Relaxed structures: Fm-3m TaN(100) on Fm-3m KCl(100)

10 cells of TaN(100) on 5 of KCl(100), with [021] along [01-3]; the film is strained by +0.5% and +0.5% in the plane and +0.1% along its normal. The learned potential PET-MAD placed the film on the substrate, for up to three pairs of terminations. DFT then relaxed up to 6 Å on each side of the interface, with the rest of the substrate held and the rest of the film rigid, and the same atoms of each slab alone.

The interface (30 Cl, 30 K, 60 N and 60 Ta atoms), relaxed in r2SCAN+rVV10:
180
Lattice="4.4126 8.8252 0 -8.8252 4.4126 0 0 0 43.2" pbc="T T F"
Cl -0.002 0.002 6.529
Cl -4.415 4.414 6.529
Cl -0.002 4.414 6.529
Cl -4.415 8.827 6.529
Cl -0.002 8.827 6.529
K -2.207 2.208 6.555
K -6.62 6.621 6.555
K -2.207 6.621 6.555
K 2.205 6.621 6.555
K -2.207 11.033 6.555
Cl -2.204 2.209 9.648
K -8.818 4.418 9.647
K -4.405 4.418 9.647
K 0.007 4.418 9.647
Cl -6.617 6.622 9.648
Cl -2.204 6.622 9.648
Cl 2.209 6.622 9.648
K -4.405 8.83 9.647
K 0.007 8.83 9.647
Cl -2.204 11.035 9.648
Cl 0 0 12.772
K -2.206 2.206 12.772
Cl -4.413 4.413 12.772
Cl 0 4.413 12.772
K -6.619 6.619 12.772
K -2.206 6.619 12.772
K 2.206 6.619 12.772
Cl -4.413 8.825 12.772
Cl 0 8.825 12.772
K -2.206 11.031 12.772
K 0 0 15.892
Cl -2.206 2.206 15.892
K -4.413 4.413 15.892
K 0 4.413 15.892
Cl -6.619 6.619 15.892
Cl -2.206 6.619 15.892
Cl 2.206 6.619 15.892
K -4.413 8.825 15.892
K 0 8.825 15.892
Cl -2.206 11.031 15.892
K -2.209 2.219 18.986
Cl -4.442 4.407 19.018
Cl 0.039 4.389 19.007
Cl -8.792 4.452 19.014
K -2.198 6.598 18.976
K 2.209 6.653 18.958
Cl -4.407 8.829 19.04
Cl -0.033 8.861 18.998
K -6.588 6.624 19.059
K -2.231 11.051 19.076
Cl 2.25 6.637 21.942
Cl -2.202 2.234 22.035
Cl -2.248 6.608 21.986
K -0.037 0.052 22.144
K 0.031 4.399 22.113
K -0.022 8.869 22.091
K -4.37 4.402 22.161
K -4.396 8.847 22.18
Cl -2.244 11.22 22.433
Cl -6.546 6.487 22.558
N -8.163 4.655 25.042
N 1.994 9.521 25.038
N -1.906 3.864 25.061
N -5.022 4.301 25.077
N 1.581 6.451 25.103
N -1.508 6.973 25.116
N -0.979 9.963 25.085
N -4.169 10.417 25.053
N 1.044 3.437 25.157
N -4.606 7.359 25.175
Ta -0.729 2.024 25.441
Ta -3.658 2.533 25.444
Ta -6.478 6.077 25.35
Ta -2.331 11.691 25.351
Ta -0.207 5.234 25.499
Ta -3.209 5.616 25.459
Ta 3.328 7.762 25.451
Ta 0.312 8.215 25.492
Ta -2.774 8.736 25.48
Ta -5.926 9.144 25.492
Ta -5.132 4.096 27.32
Ta -8.255 4.73 27.328
Ta 1.158 3.231 27.386
Ta -2.119 3.813 27.377
Ta 1.424 6.474 27.409
Ta -1.599 6.784 27.409
Ta -4.834 7.311 27.395
Ta 1.984 9.489 27.377
Ta -1.269 9.992 27.366
Ta -4.234 10.344 27.372
N -2.573 11.771 27.55
N -0.732 2.094 27.561
N -3.811 2.359 27.571
N -0.241 4.991 27.577
N -3.47 5.569 27.567
N -6.41 5.838 27.564
N 3.278 7.709 27.567
N 0.103 8.256 27.575
N -2.963 8.537 27.584
N -6.074 9.138 27.606
N -5.069 4.249 29.545
N -8.148 4.703 29.548
N 1.118 3.372 29.578
N -1.975 3.809 29.567
N 1.562 6.473 29.59
N -1.537 6.906 29.59
N -4.618 7.34 29.579
N 1.998 9.561 29.563
N -1.101 9.998 29.562
N -4.186 10.444 29.566
Ta -0.647 2.05 29.817
Ta -3.746 2.5 29.813
Ta -0.209 5.146 29.813
Ta -3.302 5.567 29.81
Ta -6.383 6.021 29.811
Ta 3.329 7.809 29.823
Ta 0.238 8.236 29.821
Ta -2.86 8.683 29.819
Ta -5.945 9.115 29.825
Ta -2.416 11.761 29.812
Ta 0.795 3.181 31.799
Ta -2.293 3.622 31.799
Ta -5.382 4.063 31.799
Ta -8.471 4.504 31.799
Ta 1.237 6.269 31.799
Ta -1.852 6.711 31.799
Ta -4.941 7.152 31.799
Ta 1.678 9.358 31.799
Ta -1.411 9.799 31.799
Ta -4.5 10.241 31.799
N -0.977 1.859 31.995
N -4.066 2.301 31.995
N -0.536 4.948 31.995
N -3.625 5.389 31.995
N -6.713 5.831 31.995
N 2.994 7.596 31.995
N -0.095 8.037 31.995
N -3.183 8.478 31.995
N -6.272 8.919 31.995
N -2.742 11.567 31.995
N 0.875 3.179 34.002
N -2.214 3.621 34.002
N -5.303 4.062 34.002
N -8.392 4.503 34.002
N 1.316 6.268 34.002
N -1.773 6.709 34.002
N -4.862 7.151 34.002
N 1.757 9.357 34.002
N -1.331 9.798 34.002
N -4.42 10.239 34.002
Ta -0.893 1.851 34.248
Ta -3.981 2.292 34.248
Ta -0.451 4.94 34.248
Ta -3.54 5.381 34.248
Ta -6.629 5.822 34.248
Ta 3.079 7.587 34.248
Ta -0.01 8.029 34.248
Ta -3.099 8.47 34.248
Ta -6.188 8.911 34.248
Ta -2.658 11.559 34.248
Ta 0.784 3.154 36.169
Ta -2.305 3.595 36.169
Ta -5.393 4.036 36.169
Ta -8.482 4.478 36.169
Ta 1.226 6.243 36.169
Ta -1.863 6.684 36.169
Ta -4.952 7.125 36.169
Ta 1.667 9.331 36.169
Ta -1.422 9.773 36.169
Ta -4.511 10.214 36.169
N -0.976 1.833 36.526
N -4.065 2.275 36.526
N -0.535 4.922 36.526
N -3.624 5.364 36.526
N -6.713 5.805 36.526
N 2.995 7.57 36.526
N -0.094 8.011 36.526
N -3.183 8.452 36.526
N -6.271 8.893 36.526
N -2.741 11.541 36.526

The strained slab of Fm-3m TaN(100) alone (60 N and 60 Ta atoms), relaxed in r2SCAN+rVV10:
120
Lattice="4.4126 8.8252 0 -8.8252 4.4126 0 0 0 25.6" pbc="T T F"
N 1.177 3.335 7.08
N -1.941 3.741 7.073
N -5.001 4.217 7.081
N -8.119 4.624 7.073
N 1.589 6.388 7.074
N -1.47 6.864 7.08
N -4.589 7.27 7.073
N 2.059 9.512 7.08
N -1.059 9.918 7.074
N -4.118 10.394 7.081
Ta -0.576 2.003 7.468
Ta -3.711 2.422 7.464
Ta -0.181 5.07 7.464
Ta -3.223 5.533 7.468
Ta -6.359 5.953 7.464
Ta 3.349 7.717 7.464
Ta 0.307 8.18 7.468
Ta -2.828 8.599 7.464
Ta -5.87 9.063 7.468
Ta -2.341 11.711 7.468
Ta 1.003 3.257 9.39
Ta -1.919 3.853 9.393
Ta -5.174 4.139 9.39
Ta -8.097 4.735 9.393
Ta 1.61 6.501 9.394
Ta -1.644 6.788 9.39
Ta -4.567 7.383 9.393
Ta 1.886 9.435 9.39
Ta -1.037 10.031 9.394
Ta -4.292 10.317 9.39
N -0.782 1.953 9.571
N -3.672 2.513 9.573
N -0.142 5.16 9.572
N -3.43 5.483 9.571
N -6.319 6.042 9.573
N 3.388 7.808 9.573
N 0.1 8.131 9.572
N -2.79 8.691 9.573
N -6.078 9.014 9.572
N -2.548 11.66 9.572
N 1.036 3.258 11.594
N -1.854 3.862 11.587
N -5.142 4.141 11.595
N -8.032 4.746 11.587
N 1.676 6.51 11.587
N -1.611 6.787 11.594
N -4.501 7.392 11.587
N 1.919 9.435 11.595
N -0.972 10.041 11.587
N -4.258 10.317 11.595
Ta -0.739 1.939 11.795
Ta -3.614 2.537 11.808
Ta -0.084 5.184 11.808
Ta -3.386 5.469 11.795
Ta -6.262 6.067 11.808
Ta 3.446 7.831 11.808
Ta 0.143 8.117 11.795
Ta -2.731 8.713 11.808
Ta -6.034 8.999 11.795
Ta -2.505 11.648 11.795
Ta 0.97 3.355 13.803
Ta -2.119 3.796 13.803
Ta -5.207 4.237 13.803
Ta -8.296 4.678 13.803
Ta 1.411 6.444 13.803
Ta -1.677 6.885 13.803
Ta -4.766 7.326 13.803
Ta 1.853 9.532 13.803
Ta -1.236 9.974 13.803
Ta -4.325 10.415 13.803
N -0.802 2.034 13.999
N -3.891 2.475 13.999
N -0.361 5.122 13.999
N -3.45 5.564 13.999
N -6.539 6.005 13.999
N 3.169 7.77 13.999
N 0.08 8.211 13.999
N -3.009 8.652 13.999
N -6.097 9.094 13.999
N -2.567 11.741 13.999
N 1.049 3.353 16.006
N -2.039 3.795 16.006
N -5.128 4.236 16.006
N -8.217 4.677 16.006
N 1.491 6.442 16.006
N -1.598 6.883 16.006
N -4.687 7.325 16.006
N 1.932 9.531 16.006
N -1.157 9.972 16.006
N -4.246 10.414 16.006
Ta -0.718 2.025 16.253
Ta -3.807 2.466 16.253
Ta -0.277 5.114 16.253
Ta -3.365 5.555 16.253
Ta -6.454 5.997 16.253
Ta 3.253 7.762 16.253
Ta 0.165 8.203 16.253
Ta -2.924 8.644 16.253
Ta -6.013 9.085 16.253
Ta -2.483 11.733 16.253
Ta 0.959 3.328 18.173
Ta -2.13 3.769 18.173
Ta -5.219 4.21 18.173
Ta -8.307 4.652 18.173
Ta 1.4 6.417 18.173
Ta -1.689 6.858 18.173
Ta -4.777 7.299 18.173
Ta 1.841 9.506 18.173
Ta -1.247 9.947 18.173
Ta -4.336 10.388 18.173
N -0.802 2.008 18.531
N -3.89 2.449 18.531
N -0.36 5.096 18.531
N -3.449 5.538 18.531
N -6.538 5.979 18.531
N 3.17 7.744 18.531
N 0.081 8.185 18.531
N -3.008 8.627 18.531
N -6.097 9.068 18.531
N -2.567 11.715 18.531
